Relaxed point defects in Cs2SmLaS4 (Pmma)

Each is one defect in a periodic cell, named by the atoms that it adds and removes. Nearby atoms may have rearranged, and its site needn't be the most stable one. Unless it was free, the lattice is the bulk crystal's, which may come from another functional.

La in place of one S atom (Cs16La9S31Sm8, charge +2, atomic moments summing to 1.4 μB), loosely relaxed in r2SCAN:
64
Lattice="0 8.5021 -7.3686 0 -8.5021 -7.3686 -16.1497 0 0" pbc="T T T"
S -1.292 0.171 -12.533
Cs -11.914 -0.067 -12.278
S -6.528 0.01 -12.342
La -16.088 -1.995 -11.171
La -8.052 2.124 -11.055
La -8.044 -2.122 -11.047
La -0.561 2.127 -10.452
S -14.589 -4.124 -9.901
S -9.564 -4.238 -9.774
Cs -4.064 -4.245 -9.779
S -9.558 0.008 -9.768
Cs -4.184 0.039 -9.816
S -14.735 0.168 -9.782
S -14.735 4.084 -9.776
S -9.559 4.24 -9.768
Cs -4.186 4.206 -9.818
Cs -12.016 -6.379 -8.7
S -1.558 -1.856 -8.687
S -1.561 6.1 -8.692
S -6.55 -6.379 -8.558
Cs -12.038 -2.079 -8.616
Cs -12.072 2.124 -8.57
Cs -12.039 6.327 -8.615
S -6.54 -2.124 -8.541
S -6.565 2.123 -8.52
S -6.54 6.372 -8.542
S -1.071 -6.378 -8.308
S -1.723 2.123 -8.057
Sm -0.059 -3.841 -7.714
Sm -0.064 8.087 -7.721
Sm -8.052 -4.251 -7.372
Sm -8.05 -0.002 -7.352
Sm -8.05 4.249 -7.352
Sm -16.116 0.05 -7.234
Sm -16.117 4.196 -7.236
S -14.601 -2.129 -6.26
S -14.606 6.383 -6.259
S -9.57 -6.379 -6.192
Cs -4.043 -6.378 -6.224
S -9.548 -2.135 -6.186
S -9.546 2.123 -6.185
S -9.548 6.382 -6.186
Cs -4.043 -2.108 -6.123
S -14.602 2.124 -6.132
Cs -4.046 6.353 -6.126
Cs -4.152 2.123 -5.923
La -15.293 -6.369 -5.61
S -1.298 -4.42 -5.161
S -6.527 -4.265 -4.974
Cs -12.011 -0.005 -4.952
Cs -12.011 4.253 -4.953
Cs -11.92 -4.191 -4.911
S -6.551 -0.021 -4.936
S -1.442 -0.038 -4.853
S -6.551 4.267 -4.935
S -1.442 4.285 -4.852
La -16.086 -2.261 -3.805
La -8.045 -2.134 -3.678
La -8.069 2.124 -3.676
La -16.062 2.122 -3.648
S -14.588 -0.134 -2.534
S -9.565 -0.017 -2.406
Cs -4.064 -0.01 -2.413
Sm -8.052 -0.004 -0.004

La in place of one S atom (Cs16La9S31Sm8, charge +4, atomic moments summing to 0.5 μB), loosely relaxed in r2SCAN:
64
Lattice="0 8.5021 -7.3686 0 -8.5021 -7.3686 -16.1497 0 0" pbc="T T T"
Sm -8.029 0.004 -14.727
S -1.194 0.271 -12.589
La -15.025 2.125 -12.372
Cs -11.795 -0.099 -12.282
S -6.506 0.009 -12.32
La -16.053 -1.996 -11.225
La -8.039 -2.122 -11.03
La -8.025 2.124 -11.035
La -1.132 2.121 -10.399
S -14.874 0.41 -10.061
S -14.875 3.835 -10.058
S -14.587 -4.111 -9.876
Cs -4.102 -4.24 -9.805
S -9.546 0.014 -9.757
S -9.545 4.235 -9.757
S -9.564 -4.24 -9.746
Cs -4.297 -0.016 -9.735
Cs -4.296 4.264 -9.735
S -1.505 -1.845 -8.752
S -1.507 6.091 -8.752
Cs -11.976 -6.378 -8.631
S -6.543 -6.378 -8.555
Cs -11.982 -2.066 -8.628
Cs -12.009 2.125 -8.603
Cs -11.982 6.315 -8.628
S -1.158 -6.38 -8.456
S -6.542 -2.13 -8.519
S -6.556 2.125 -8.485
S -6.541 6.379 -8.519
Sm -0.141 -3.878 -7.77
S -1.743 2.124 -7.85
Sm -8.029 -4.257 -7.358
Sm -8.058 0.002 -7.33
Sm -16.09 0.06 -7.251
Sm -8.058 4.247 -7.33
Sm -16.09 4.188 -7.25
Cs -4.103 -6.378 -6.255
S -14.619 -2.209 -6.341
S -14.616 6.456 -6.341
S -9.552 -6.378 -6.169
S -9.532 -2.136 -6.18
S -14.562 2.123 -6.201
S -9.549 2.125 -6.175
S -9.532 6.385 -6.18
Cs -4.078 -2.123 -6.119
Cs -4.076 6.371 -6.119
Cs -4.21 2.125 -5.817
S -1.196 -4.528 -5.22
S -6.506 -4.262 -4.95
Cs -11.795 -4.155 -4.913
S -1.371 -0.075 -4.909
Cs -11.964 -0.007 -4.942
S -6.565 -0.031 -4.922
Cs -11.964 4.255 -4.942
S -6.565 4.281 -4.922
S -1.374 4.319 -4.91
La -16.054 -2.264 -3.854
La -8.039 -2.131 -3.661
La -16.029 2.122 -3.678
La -8.076 2.125 -3.662
S -14.59 -0.147 -2.509
S -9.565 -0.013 -2.378
Cs -4.102 -0.013 -2.436
Sm -0.14 -0.381 -0.401

La in place of one S atom (Cs16La9S31Sm8, charge -2, atomic moments summing to 0.4 μB), relaxed in r2SCAN:
64
Lattice="0 8.5021 -7.3686 0 -8.5021 -7.3686 -16.1497 0 0" pbc="T T T"
Sm -16.145 0 -14.717
Cs -12.095 0 -12.614
S -1.581 0.001 -12.394
S -6.546 -0.001 -12.345
La -8.058 -2.115 -11.053
La -8.057 2.114 -11.054
La -16.093 -1.982 -10.951
La -16.086 1.976 -10.948
S -9.561 -4.252 -9.776
Cs -3.964 -4.251 -9.84
S -9.582 0 -9.779
Cs -3.952 0 -9.825
S -9.561 4.251 -9.776
Cs -3.964 4.251 -9.841
S -14.59 -4.265 -9.733
La -14.415 -0.012 -9.673
S -14.59 4.265 -9.733
Cs -12.136 -6.383 -8.627
S -6.556 -6.377 -8.561
S -1.504 -6.38 -8.576
Cs -12.136 6.383 -8.627
S -6.555 6.377 -8.562
S -1.504 6.38 -8.576
Cs -12.069 -2.241 -8.539
S -1.617 -2.206 -8.491
S -6.555 -2.122 -8.549
S -6.555 2.121 -8.548
Cs -12.072 2.238 -8.54
S -1.617 2.205 -8.492
Sm -16.146 -4.263 -7.359
Sm -8.04 -4.251 -7.374
Sm -8.062 -0.001 -7.386
Sm -0.134 0 -7.444
Sm -16.146 4.262 -7.359
Sm -8.04 4.251 -7.374
S -14.637 -6.391 -6.252
S -14.637 6.391 -6.252
S -9.521 -6.363 -6.208
Cs -3.966 -6.353 -6.162
S -14.627 -2.16 -6.193
S -9.55 -2.135 -6.188
S -9.549 2.135 -6.189
S -14.627 2.159 -6.192
S -9.522 6.362 -6.208
Cs -3.966 6.352 -6.161
Cs -3.975 -2.144 -6.1
Cs -3.975 2.144 -6.1
S -6.552 -4.254 -4.962
Cs -12.182 -0.001 -4.984
S -6.55 0 -4.967
S -6.552 4.253 -4.962
Cs -12.192 -4.336 -4.899
S -1.475 -4.326 -4.918
S -1.54 0 -4.895
Cs -12.191 4.336 -4.898
S -1.477 4.322 -4.92
La -16.126 -2.161 -3.708
La -8.057 -2.125 -3.691
La -8.057 2.125 -3.691
La -16.126 2.161 -3.708
S -14.612 0 -2.443
S -9.574 0 -2.422
Cs -3.98 -0.001 -2.432
Sm -8.048 -0.001 -0.015

La in place of one Cs atom (Cs15La9S32Sm8, charge +2), loosely relaxed in r2SCAN:
64
Lattice="0 8.5021 -7.3686 0 -8.5021 -7.3686 -16.1497 0 0" pbc="T T T"
Cs -12.111 0.027 -12.436
S -6.626 0.006 -12.286
S -1.458 0.004 -12.288
La -16.099 -2.136 -11.073
La -8.138 -2.134 -11.067
La -16.052 2.123 -11.055
La -8.183 2.128 -11.051
Cs -4.045 -4.199 -9.851
S -9.595 -4.251 -9.766
S -14.637 -4.249 -9.766
Cs -4.039 0.046 -9.797
Cs -4.042 4.207 -9.795
S -14.25 0.196 -9.673
S -9.962 0.181 -9.683
S -14.254 4.057 -9.677
S -9.976 4.059 -9.677
Cs -12.112 -6.377 -8.598
S -6.578 -6.375 -8.601
S -1.503 -6.374 -8.6
S -6.662 -2.052 -8.576
S -1.41 -2.05 -8.573
La -12.135 2.129 -8.568
S -6.665 6.304 -8.575
S -1.412 6.303 -8.574
Cs -12.109 -2.26 -8.533
S -6.708 2.127 -8.53
S -1.371 2.128 -8.532
Cs -12.111 6.515 -8.537
Sm -8.072 -4.247 -7.373
Sm -0.007 -4.247 -7.369
Sm -16.02 0.012 -7.378
Sm -8.21 0.007 -7.382
Sm -16.02 4.244 -7.379
Sm -8.213 4.244 -7.381
S -14.266 2.128 -6.381
S -9.948 2.124 -6.371
S -14.669 -6.374 -6.227
S -9.557 -6.375 -6.229
S -14.637 -2.157 -6.185
S -9.592 -2.158 -6.182
Cs -4.04 -2.105 -6.166
Cs -4.04 2.128 -6.16
S -14.635 6.41 -6.185
S -9.593 6.411 -6.185
Cs -4.041 6.36 -6.162
Cs -4.043 -6.376 -6.14
Cs -12.111 -4.274 -5.066
S -6.684 0.012 -4.989
S -1.401 0.015 -4.992
S -6.686 4.24 -4.993
S -1.394 4.238 -4.989
S -6.625 -4.255 -4.918
S -1.451 -4.252 -4.914
Cs -12.113 -0.125 -4.821
Cs -12.111 4.377 -4.822
La -16.096 -2.102 -3.703
La -8.132 -2.112 -3.702
La -8.132 2.129 -3.65
La -16.099 2.122 -3.641
Cs -4.042 -0.047 -2.481
S -14.632 0.003 -2.393
S -9.593 0.001 -2.4
Sm -8.072 -0.002 -0.004
Sm -0.007 -0.001 0

La in place of one Cs atom (Cs15La9S32Sm8, charge +1, atomic moments summing to 0.4 μB), loosely relaxed in r2SCAN:
64
Lattice="0 8.5021 -7.3686 0 -8.5021 -7.3686 -16.1497 0 0" pbc="T T T"
S -6.61 0.006 -12.292
S -1.47 0.005 -12.29
Cs -12.119 0.05 -12.333
La -16.08 -2.107 -11.051
La -8.147 -2.11 -11.045
La -16.065 2.109 -11.048
La -8.166 2.112 -11.039
Cs -4.036 -4.215 -9.855
S -14.635 -4.247 -9.775
S -9.604 -4.248 -9.776
Cs -4.035 0.044 -9.788
Cs -4.035 4.212 -9.79
S -14.345 0.169 -9.678
S -9.885 0.159 -9.683
S -14.303 4.077 -9.687
S -9.936 4.079 -9.688
Cs -12.119 -6.379 -8.612
S -6.582 -6.381 -8.603
S -1.487 -6.38 -8.609
Cs -12.118 -2.196 -8.562
S -6.639 -2.072 -8.569
S -1.43 -2.07 -8.572
La -12.131 2.234 -8.609
S -6.663 6.306 -8.575
S -1.404 6.306 -8.579
S -6.686 2.133 -8.532
S -1.384 2.135 -8.535
Cs -12.118 6.482 -8.511
Sm -8.074 -4.251 -7.387
Sm -0.007 -4.251 -7.383
Sm -16.028 0.017 -7.38
Sm -8.2 0.014 -7.385
Sm -16.023 4.245 -7.358
Sm -8.206 4.243 -7.366
S -14.363 2.115 -6.333
S -9.866 2.114 -6.33
S -14.673 -6.376 -6.221
S -9.557 -6.378 -6.218
S -14.633 -2.158 -6.191
S -9.598 -2.156 -6.187
Cs -4.034 -2.118 -6.155
Cs -4.035 2.132 -6.161
S -14.641 6.416 -6.177
S -9.591 6.413 -6.174
Cs -4.035 6.356 -6.163
Cs -4.034 -6.373 -6.149
Cs -12.118 -4.291 -5.047
S -6.668 -0.003 -4.978
S -1.414 -0.002 -4.977
S -6.683 4.253 -4.98
S -1.393 4.254 -4.974
S -6.623 -4.266 -4.919
S -1.452 -4.264 -4.914
Cs -12.12 -0.098 -4.867
Cs -12.121 4.334 -4.888
La -16.086 -2.122 -3.707
La -8.142 -2.128 -3.698
La -16.077 2.122 -3.697
La -8.15 2.125 -3.69
Cs -4.034 -0.042 -2.479
S -14.632 -0.007 -2.407
S -9.604 -0.007 -2.41
Sm -8.077 -0.001 -0.011
Sm -0.003 0.002 -0.005

Sm in place of one S atom (Cs16La8S31Sm9, charge +1, atomic moments summing to 0.9 μB), loosely relaxed in r2SCAN:
64
Lattice="0 8.5021 -7.3686 0 -8.5021 -7.3686 -16.1497 0 0" pbc="T T T"
S -1.561 0.038 -12.458
S -6.562 0.02 -12.357
Cs -12.078 0.002 -12.344
La -0.155 -2.198 -11.376
La -8.033 -2.111 -11.078
La -8.074 2.141 -11.068
La -0.041 2.064 -11.053
Cs -4.035 0.023 -9.861
S -9.531 -4.26 -9.796
Cs -4.045 -4.209 -9.838
S -9.581 0.004 -9.787
S -14.658 4.215 -9.827
S -9.592 4.257 -9.796
Cs -4.071 4.291 -9.824
S -14.657 -4.149 -9.72
Sm -14.826 -1.45 -8.982
Cs -12.088 -6.37 -8.611
S -6.561 -6.367 -8.563
S -1.513 -6.319 -8.552
S -6.539 -2.107 -8.566
S -1.338 -2.013 -8.578
S -6.575 2.143 -8.575
Cs -12.095 2.154 -8.566
S -1.538 2.208 -8.571
Cs -12.092 6.388 -8.644
S -6.592 6.389 -8.55
S -1.493 6.416 -8.61
Cs -11.703 -2.235 -8.519
Sm -8.012 -4.253 -7.378
Sm -8.033 0.024 -7.385
Sm -8.088 4.262 -7.385
Sm -0.015 4.29 -7.448
Sm -0.032 -4.362 -7.258
Sm -0.212 0.254 -7.077
S -14.648 6.405 -6.316
S -14.641 -6.385 -6.176
Cs -4.068 -6.35 -6.164
S -9.566 -6.345 -6.21
S -14.678 -2.055 -6.243
S -9.507 -2.116 -6.175
Cs -4.027 -2.119 -6.182
S -9.561 2.131 -6.199
Cs -4.111 2.138 -6.183
S -9.571 6.391 -6.197
Cs -4.087 6.394 -6.22
S -14.677 2.243 -6.139
S -1.621 4.225 -5.082
S -6.541 -4.239 -4.97
Cs -12.109 0.04 -4.978
S -6.538 -0.002 -4.977
S -6.555 4.263 -4.988
S -1.526 -4.273 -4.929
Cs -12.093 -4.234 -4.93
Cs -12.106 4.317 -4.919
S -1.618 0.076 -4.799
La -16.143 -2.118 -3.699
La -8.054 -2.115 -3.677
La -8.051 2.125 -3.706
La -0.009 2.225 -3.643
S -14.653 0.051 -2.466
S -9.588 0.018 -2.431
Cs -4.086 0.021 -2.394
Sm -0.008 0.013 -0.064
Sm -8.086 0.014 -0.02

Sm in place of one S atom (Cs16La8S31Sm9, charge +3, atomic moments summing to 0.9 μB), relaxed in r2SCAN:
64
Lattice="0 8.5021 -7.3686 0 -8.5021 -7.3686 -16.1497 0 0" pbc="T T T"
Sm -8.049 0 -14.714
S -1.072 0.241 -12.61
Cs -11.988 -0.026 -12.26
S -6.563 0.009 -12.314
La -16.088 -2.089 -11.087
La -8.065 -2.124 -11.035
La -8.103 2.125 -11.031
La -15.948 2.124 -10.82
Cs -4.21 0.118 -9.875
Cs -4.208 4.133 -9.874
Cs -4.163 -4.131 -9.848
S -9.592 -0.007 -9.755
S -9.593 4.255 -9.754
S -9.543 -4.266 -9.744
S -14.573 -0.083 -9.698
S -14.567 4.325 -9.698
S -14.817 -4.424 -9.437
S -1.635 -1.723 -8.767
S -1.631 5.977 -8.765
S -1.867 -6.405 -8.737
Cs -11.972 -2.156 -8.56
S -1.477 2.126 -8.577
Cs -11.975 6.405 -8.558
Cs -11.899 -6.377 -8.547
S -6.539 -6.379 -8.515
S -6.578 -2.1 -8.525
Cs -11.997 2.124 -8.503
S -6.604 2.125 -8.522
S -6.58 6.348 -8.524
Sm -0.045 -3.285 -7.43
Sm -0.054 7.56 -7.432
Sm -15.911 -6.366 -7.262
Sm -8.049 -4.254 -7.346
Sm -8.082 -0.002 -7.341
Sm -16.111 0.207 -7.313
Sm -16.112 4.049 -7.313
Sm -8.082 4.252 -7.34
S -9.566 -6.377 -6.163
Cs -4.121 -2.173 -6.155
S -9.572 -2.128 -6.155
S -9.573 6.377 -6.155
Cs -4.119 6.422 -6.155
Cs -4.102 -6.377 -6.112
S -14.485 -1.808 -6.077
S -9.547 2.126 -6.137
Cs -4.117 2.123 -6.13
S -14.496 6.07 -6.085
S -14.654 2.127 -6.046
S -1.06 -4.491 -5.252
S -1.476 -0.111 -4.976
S -6.547 -0.021 -4.962
S -6.543 4.269 -4.961
S -1.482 4.352 -4.975
S -6.563 -4.26 -4.944
Cs -11.987 -4.228 -4.89
Cs -11.95 0.083 -4.795
Cs -11.954 4.173 -4.799
La -16.079 -2.168 -3.713
La -8.069 -2.129 -3.664
La -8.005 2.125 -3.658
La -0.198 2.122 -3.68
Cs -4.171 -0.138 -2.489
S -9.543 0.014 -2.374
S -14.812 0.169 -2.079

Sm in place of one S atom (Cs16La8S31Sm9, charge +5), relaxed in r2SCAN:
64
Lattice="0 8.5021 -7.3686 0 -8.5021 -7.3686 -16.1497 0 0" pbc="T T T"
S -1.231 0.315 -12.66
Cs -11.875 -0.037 -12.368
S -6.533 0.016 -12.344
Sm -15.283 2.128 -12.3
La -0.049 -2.019 -11.181
La -8.087 -2.099 -11.07
La -8.078 2.123 -11.066
La -1.207 2.117 -10.291
S -14.639 -4.046 -10.012
S -15.065 0.402 -9.979
S -15.07 3.846 -9.975
S -9.545 -4.219 -9.79
Cs -4.225 -4.185 -9.837
S -9.61 0.025 -9.797
S -9.609 4.223 -9.799
Cs -4.363 -0.035 -9.741
Cs -4.358 4.283 -9.74
Cs -11.841 -6.379 -8.845
Cs -11.977 -2.077 -8.674
S -1.506 -1.971 -8.662
S -1.507 6.227 -8.656
Cs -11.977 6.325 -8.676
S -6.548 -6.378 -8.594
Cs -12.067 2.126 -8.644
S -6.586 -2.119 -8.548
S -6.603 2.125 -8.518
S -6.585 6.366 -8.549
S -1.897 2.122 -7.837
Sm -15.988 -3.837 -7.647
Sm -15.98 8.086 -7.646
S -14.75 -6.376 -7.406
Sm -8.055 -4.254 -7.387
Sm -8.109 0 -7.367
Sm -8.109 4.249 -7.368
Sm -0.046 0.036 -7.253
Sm -0.048 4.212 -7.258
S -14.611 -2.067 -6.274
S -14.609 6.31 -6.278
S -9.575 -6.379 -6.226
Cs -4.227 -6.38 -6.235
S -9.579 -2.158 -6.218
S -14.621 2.125 -6.246
S -9.59 2.124 -6.21
S -9.58 6.405 -6.219
Cs -4.134 -2.121 -6.144
Cs -4.134 6.371 -6.142
Cs -4.318 2.125 -5.789
S -1.235 -4.572 -5.287
S -6.532 -4.272 -4.976
Cs -11.874 -4.216 -5
S -6.617 -0.053 -4.96
Cs -11.949 -0.018 -4.981
Cs -11.948 4.265 -4.979
S -6.617 4.3 -4.96
S -1.439 0.016 -4.865
S -1.437 4.231 -4.865
La -0.052 -2.236 -3.808
La -15.899 2.122 -3.827
La -8.085 -2.157 -3.703
La -8.092 2.123 -3.707
S -14.638 -0.208 -2.644
Cs -4.223 -0.068 -2.468
S -9.544 -0.037 -2.423
Sm -8.056 -0.002 -0.018

Sm in place of one S atom (Cs16La8S31Sm9, charge -1, atomic moments summing to 1.7 μB), loosely relaxed in r2SCAN:
64
Lattice="0 8.5021 -7.3686 0 -8.5021 -7.3686 -16.1497 0 0" pbc="T T T"
S -6.54 0.019 -12.323
Cs -12.105 -0.086 -12.237
S -1.581 -0.048 -12.205
La -16.132 2.124 -11.059
La -0.009 -2.17 -10.973
La -8.034 -2.102 -11.045
La -8.098 2.119 -11.046
Cs -3.989 -4.252 -9.767
S -9.489 -4.217 -9.795
S -14.616 0.005 -9.756
S -9.588 -0.01 -9.76
Cs -4.063 0.081 -9.8
S -14.618 4.241 -9.754
Cs -4.064 4.167 -9.797
S -9.581 4.255 -9.761
S -14.686 -4.268 -9.594
Cs -11.626 -6.377 -8.829
S -1.639 -1.911 -8.591
Cs -12.122 2.124 -8.557
S -1.508 2.126 -8.583
S -1.637 6.162 -8.591
S -6.526 -6.377 -8.537
Cs -12.16 -2.143 -8.51
S -6.542 -2.111 -8.534
S -6.608 2.124 -8.538
Cs -12.163 6.39 -8.51
S -6.54 6.356 -8.535
S -1.232 -6.381 -8.294
Sm -14.524 -6.379 -7.659
Sm -8.029 -4.244 -7.358
Sm -8.079 -0.002 -7.366
Sm -8.077 4.25 -7.366
Sm -8.024 8.489 -7.359
Sm -0.007 0.079 -7.347
Sm -0.007 4.172 -7.342
Sm -0.262 -3.839 -7.242
Sm -0.259 8.086 -7.239
S -9.542 -6.382 -6.201
S -9.544 -2.13 -6.175
Cs -4.009 2.128 -6.187
S -9.544 6.378 -6.176
Cs -3.987 -6.378 -6.105
Cs -4.039 -2.091 -6.102
S -14.65 -1.984 -6.106
S -14.612 2.124 -6.115
S -9.569 2.125 -6.147
S -14.648 6.232 -6.102
Cs -4.04 6.336 -6.101
S -6.542 -4.275 -4.952
S -6.532 -0.006 -4.966
S -6.535 4.253 -4.962
Cs -12.103 -4.169 -4.868
Cs -12.126 -0.021 -4.88
S -1.544 0.031 -4.916
S -1.548 4.218 -4.916
Cs -12.129 4.269 -4.878
S -1.582 -4.207 -4.836
La -8.033 -2.147 -3.676
La -16.142 2.127 -3.656
La -7.984 2.121 -3.697
La -0.006 -2.088 -3.607
S -9.491 -0.038 -2.423
Cs -3.992 -0.001 -2.396
S -14.691 0.015 -2.228

Sm in place of one S atom (Cs16La8S31Sm9, charge -3), loosely relaxed in r2SCAN:
64
Lattice="0 8.5021 -7.3686 0 -8.5021 -7.3686 -16.1497 0 0" pbc="T T T"
Sm -8.059 0 -14.731
Sm -0.014 -0.002 -14.691
Cs -12.105 0 -12.642
S -1.603 0.001 -12.376
S -6.555 -0.001 -12.329
La -8.08 -2.108 -11.039
La -16.084 -2.01 -10.986
La -16.084 2.011 -10.985
La -8.078 2.106 -11.039
S -9.54 -4.267 -9.77
Cs -3.963 -4.234 -9.815
Sm -14.257 0 -9.85
S -9.604 -0.001 -9.754
Cs -3.935 -0.001 -9.811
Cs -3.964 4.233 -9.815
S -9.542 4.265 -9.771
S -14.635 -4.308 -9.72
S -14.634 4.307 -9.721
Cs -12.155 -6.397 -8.639
Cs -12.156 6.396 -8.64
S -6.557 -6.383 -8.547
S -1.546 -6.384 -8.547
S -1.589 -2.177 -8.494
S -6.564 -2.126 -8.54
S -6.559 2.122 -8.542
S -1.588 2.175 -8.493
S -6.559 6.381 -8.545
S -1.549 6.383 -8.549
Cs -12.093 -2.381 -8.422
Cs -12.093 2.379 -8.422
Sm -8.044 -4.253 -7.352
Sm -8.073 0.001 -7.375
Sm -0.032 -0.001 -7.426
Sm -8.044 4.246 -7.354
Sm -0.02 -4.253 -7.347
Sm -0.02 4.254 -7.349
S -14.645 -6.382 -6.276
S -14.643 6.381 -6.275
S -9.535 -6.36 -6.2
S -9.537 -2.133 -6.165
S -9.541 2.132 -6.162
S -9.534 6.357 -6.202
Cs -3.98 -6.363 -6.136
S -14.65 -2.197 -6.126
Cs -3.971 -2.138 -6.116
Cs -3.971 2.136 -6.115
S -14.652 2.197 -6.127
Cs -3.979 6.362 -6.136
Cs -12.215 0 -5.033
S -6.523 -0.002 -4.957
S -6.539 -4.261 -4.945
S -1.536 -4.303 -4.924
S -1.564 -0.001 -4.907
S -6.54 4.26 -4.945
S -1.535 4.301 -4.924
Cs -12.22 -4.373 -4.846
Cs -12.22 4.371 -4.847
La -0.023 -2.161 -3.691
La -8.048 -2.125 -3.69
La -8.047 2.121 -3.691
La -0.023 2.159 -3.691
S -14.646 -0.001 -2.433
S -9.568 -0.002 -2.412
Cs -3.988 -0.001 -2.426

Sm in place of one S atom (Cs16La8S31Sm9, charge +2, atomic moments summing to 0.7 μB), loosely relaxed in r2SCAN:
64
Lattice="0 8.5021 -7.3686 0 -8.5021 -7.3686 -16.1497 0 0" pbc="T T T"
Cs -12.043 0.017 -12.372
S -6.558 0.029 -12.36
S -1.601 0.11 -12.441
La -0.427 -2.192 -11.438
La -8.017 -2.111 -11.091
La -0.009 2.115 -11.089
La -8.079 2.152 -11.074
Cs -4.105 0.043 -9.868
S -9.492 -4.282 -9.813
Cs -4.088 -4.242 -9.836
S -14.662 -4.041 -9.829
S -9.562 0.004 -9.79
S -14.653 4.223 -9.82
S -9.601 4.262 -9.788
Cs -4.09 4.316 -9.836
Sm -14.533 -1.5 -8.867
S -6.554 -6.372 -8.559
Cs -12.061 -6.348 -8.616
S -1.478 -6.305 -8.559
S -6.525 -2.108 -8.57
S -1.235 -1.956 -8.614
Cs -12.047 2.162 -8.573
S -6.583 2.154 -8.584
S -1.582 2.215 -8.644
Cs -12.083 6.391 -8.605
S -1.477 6.402 -8.557
Cs -11.534 -2.287 -8.525
S -6.599 6.393 -8.541
Sm -0.008 4.256 -7.466
Sm -7.984 -4.259 -7.37
Sm -8.019 0.024 -7.384
Sm -8.09 4.265 -7.383
Sm -0.074 -4.317 -7.293
Sm -0.451 0.3 -7.082
S -14.655 -6.345 -6.203
S -9.567 -6.329 -6.219
Cs -4.088 -6.34 -6.164
S -9.481 -2.111 -6.161
Cs -4.058 -2.139 -6.176
S -14.698 -1.975 -6.226
S -14.733 2.121 -6.204
S -9.552 2.121 -6.203
Cs -4.174 2.122 -6.185
S -14.72 6.382 -6.208
S -9.574 6.392 -6.193
Cs -4.129 6.386 -6.236
S -1.634 4.068 -5.096
S -6.526 -4.239 -4.966
S -6.522 -0.019 -4.972
Cs -12.074 4.277 -4.965
S -6.542 4.26 -4.993
Cs -12.07 -4.219 -4.923
S -1.483 -4.248 -4.94
Cs -12.061 0.042 -4.946
S -1.659 0.026 -4.711
La -8.05 -2.122 -3.669
La -8.034 2.113 -3.714
La -16.144 2.152 -3.654
La -0.003 -2.101 -3.641
S -14.63 0.048 -2.424
S -9.589 0.017 -2.424
Cs -4.104 0.013 -2.354
Sm -16.145 0.029 -0.051
Sm -8.09 0.02 -0.016

Sm in place of one S atom (Cs16La8S31Sm9, charge +4, atomic moments summing to 0.7 μB), loosely relaxed in r2SCAN:
64
Lattice="0 8.5021 -7.3686 0 -8.5021 -7.3686 -16.1497 0 0" pbc="T T T"
Sm -8.042 -0.006 -14.717
S -0.927 0.283 -12.637
Cs -11.905 -0.042 -12.253
S -6.569 0.009 -12.311
La -16.029 -2.068 -11.081
La -8.07 -2.122 -11.034
La -8.105 2.125 -11.024
La -16.105 2.126 -10.664
Cs -4.201 -4.124 -9.858
S -9.601 -0.006 -9.761
Cs -4.283 0.108 -9.836
Cs -4.283 4.14 -9.836
S -9.602 4.254 -9.759
S -9.54 -4.27 -9.748
S -14.562 -0.004 -9.719
S -14.559 4.253 -9.718
S -14.82 -4.457 -9.397
S -1.635 -1.647 -8.819
S -1.635 5.894 -8.821
S -1.906 -6.392 -8.73
Cs -11.831 -6.377 -8.601
Cs -11.951 -2.142 -8.573
Cs -11.952 6.391 -8.572
S -6.54 -6.379 -8.513
S -6.589 -2.101 -8.526
Cs -11.968 2.123 -8.481
S -6.621 2.124 -8.514
S -1.533 2.125 -8.457
S -6.59 6.349 -8.526
Sm -0.106 -3.259 -7.487
Sm -0.119 7.52 -7.492
Sm -15.978 -6.373 -7.329
Sm -8.042 -4.247 -7.35
Sm -8.087 -0.002 -7.34
Sm -16.079 0.2 -7.28
Sm -16.08 4.053 -7.279
Sm -8.087 4.25 -7.34
S -9.578 -6.378 -6.17
Cs -4.16 -2.151 -6.168
S -9.58 -2.131 -6.155
S -9.58 6.381 -6.154
Cs -4.163 6.398 -6.167
Cs -4.167 -6.377 -6.115
S -14.486 -1.854 -6.119
S -9.545 2.124 -6.126
Cs -4.162 2.123 -6.102
S -14.496 6.113 -6.125
S -14.638 2.126 -6.016
S -0.922 -4.532 -5.272
S -1.437 -0.133 -4.961
S -6.553 -0.03 -4.963
S -6.55 4.28 -4.963
S -1.439 4.377 -4.959
S -6.568 -4.261 -4.943
Cs -11.901 -4.21 -4.884
Cs -11.92 0.069 -4.818
Cs -11.923 4.184 -4.821
La -16.024 -2.183 -3.708
La -8.073 -2.132 -3.666
La -7.996 2.128 -3.662
La -0.188 2.122 -3.69
Cs -4.203 -0.138 -2.494
S -9.537 0.02 -2.379
S -14.814 0.204 -2.028
